Relaxed crystal structures

RbAg2AsS4 (I222), relaxed in r2SCAN+rVV10:
{"group": "I222", "cell": {"a": 6.648, "b": 7.016, "c": 8.25}, "sites": [["Rb", "2a", 0, 0, 0], ["Ag", "4j", 0, 0.5, 0.1963], ["As", "2c", 0, 0, 0.5], ["S", "8k", 0.1876, 0.1843, 0.3497]]}

Hg2CdZnS4 (R3m), relaxed in r2SCAN+rVV10:
{"group": "R3m", "cell": {"a": 4.051, "c": 40.203}, "sites": [["Hg", "3a", 0, 0, 0], ["S", "3a", 0, 0, 0.0626], ["Hg", "3a", 0, 0, 0.7537], ["S", "3a", 0, 0, 0.8165], ["Cd", "3a", 0, 0, 0.5062], ["S", "3a", 0, 0, 0.5691], ["Zn", "3a", 0, 0, 0.2518], ["S", "3a", 0, 0, 0.3093]]}

Hg2CdZnS4 (Pmm2), relaxed in r2SCAN+rVV10:
{"group": "Pmm2", "cell": {"a": 4.037, "b": 4.032, "c": 11.674}, "sites": [["Hg", "1a", 0, 0, 0], ["S", "1b", 0, 0.5, 0.1329], ["Hg", "1d", 0.5, 0.5, 0.2651], ["S", "1c", 0.5, 0, 0.3982], ["Cd", "1a", 0, 0, 0.5275], ["S", "1b", 0, 0.5, 0.6581], ["Zn", "1d", 0.5, 0.5, 0.7628], ["S", "1c", 0.5, 0, 0.8672]]}

Hg2CdZnS4 (P-4m2), relaxed in r2SCAN+rVV10:
{"group": "P-4m2", "cell": {"a": 4.034, "c": 23.366}, "sites": [["S", "1a", 0, 0, 0], ["Hg", "2g", 0, 0.5, 0.0662], ["S", "2f", 0.5, 0.5, 0.1325], ["Hg", "2g", 0, 0.5, 0.8014], ["S", "2e", 0, 0, 0.265], ["Cd", "2g", 0, 0.5, 0.3297], ["S", "2f", 0.5, 0.5, 0.3948], ["Zn", "2g", 0, 0.5, 0.5527], ["S", "1d", 0, 0, 0.5]]}

La2TiSeS4 (Pnma), relaxed in r2SCAN+rVV10:
{"group": "Pnma", "cell": {"a": 11.397, "b": 8.204, "c": 7.379}, "sites": [["La", "8d", 0.1682, 1.0012, 0.0654], ["Ti", "4c", 0.0044, 0.25, 0.5806], ["S", "8d", 0.4349, 0.0283, 0.1759], ["Se", "4c", 0.1885, 0.25, 0.3687], ["S", "4c", 0.5067, 0.25, 0.5659], ["S", "4c", 0.2975, 0.25, 0.8533]]}

La2TiTeS4 (Pnma), relaxed in r2SCAN+rVV10:
{"group": "Pnma", "cell": {"a": 10.787, "b": 9.103, "c": 7.937}, "sites": [["La", "8d", 0.169, 1.0041, 0.0832], ["Ti", "4c", 0.0315, 0.25, 0.6889], ["S", "8d", 0.4169, -0.0026, 0.2265], ["Te", "4c", 0.1691, 0.25, 0.3935], ["S", "4c", 0.5023, 0.25, 0.5118], ["S", "4c", 0.3245, 0.25, 0.868]]}

MgHg2CdS4 (P-4m2), relaxed in r2SCAN:
{"group": "P-4m2", "cell": {"a": 4.136, "c": 23.378}, "sites": [["S", "1a", 0, 0, 0], ["Hg", "2g", 0, 0.5, 0.0647], ["S", "2f", 0.5, 0.5, 0.1293], ["Hg", "2g", 0, 0.5, 0.806], ["S", "2e", 0, 0, 0.2588], ["Cd", "2g", 0, 0.5, 0.3219], ["S", "2f", 0.5, 0.5, 0.3855], ["Mg", "2g", 0, 0.5, 0.5575], ["S", "1d", 0, 0, 0.5]]}

Hg2CdZnS4 (Pm), relaxed in r2SCAN+rVV10:
{"group": "Pm", "cell": {"a": 8.14, "b": 4.044, "c": 7.065, "beta": 125.2}, "sites": [["Hg", "1a", 0, 0, 0], ["Cd", "1a", 0.4881, 0, -0.004], ["Zn", "1b", 0.4902, 0.5, 0.4955], ["Hg", "1b", -0.0037, 0.5, 0.5051], ["S", "1a", 0.3828, 0, 0.2736], ["S", "1a", 0.8644, 0, 0.2441], ["S", "1b", 0.8429, 0.5, 0.7312], ["S", "1b", 0.376, 0.5, 0.734]]}

MgHg2CdS4 (P-4m2), relaxed in r2SCAN+rVV10:
{"group": "P-4m2", "cell": {"a": 4.118, "c": 23.27}, "sites": [["S", "1a", 0, 0, 0], ["Hg", "2g", 0, 0.5, 0.0646], ["S", "2f", 0.5, 0.5, 0.1291], ["Hg", "2g", 0, 0.5, 0.8064], ["S", "2e", 0, 0, 0.2584], ["Cd", "2g", 0, 0.5, 0.3215], ["S", "2f", 0.5, 0.5, 0.3851], ["Mg", "2g", 0, 0.5, 0.5577], ["S", "1d", 0, 0, 0.5]]}

Ag2HgSnS4 (Pmn21), relaxed in r2SCAN+rVV10:
{"group": "Pmn2_1", "cell": {"a": 8.004, "b": 7.173, "c": 6.773}, "sites": [["Ag", "4b", 0.2545, 0.3308, 0], ["Hg", "2a", 0, 0.8527, -0.0155], ["Sn", "2a", 0, 0.1677, 0.4855], ["S", "4b", 0.243, 0.3364, 0.3703], ["S", "2a", 0, 0.1791, 0.8417], ["S", "2a", 0, 0.8525, 0.3637]]}

Tl2HgSnS4 (I-42m), relaxed in r2SCAN+rVV10:
{"group": "I-42m", "cell": {"a": 7.768, "c": 6.755}, "sites": [["Tl", "4c", 0, 0.5, 0], ["Hg", "2b", 0, 0, 0.5], ["Sn", "2a", 0, 0, 0], ["S", "8i", 0.1694, 0.1694, 0.2284]]}
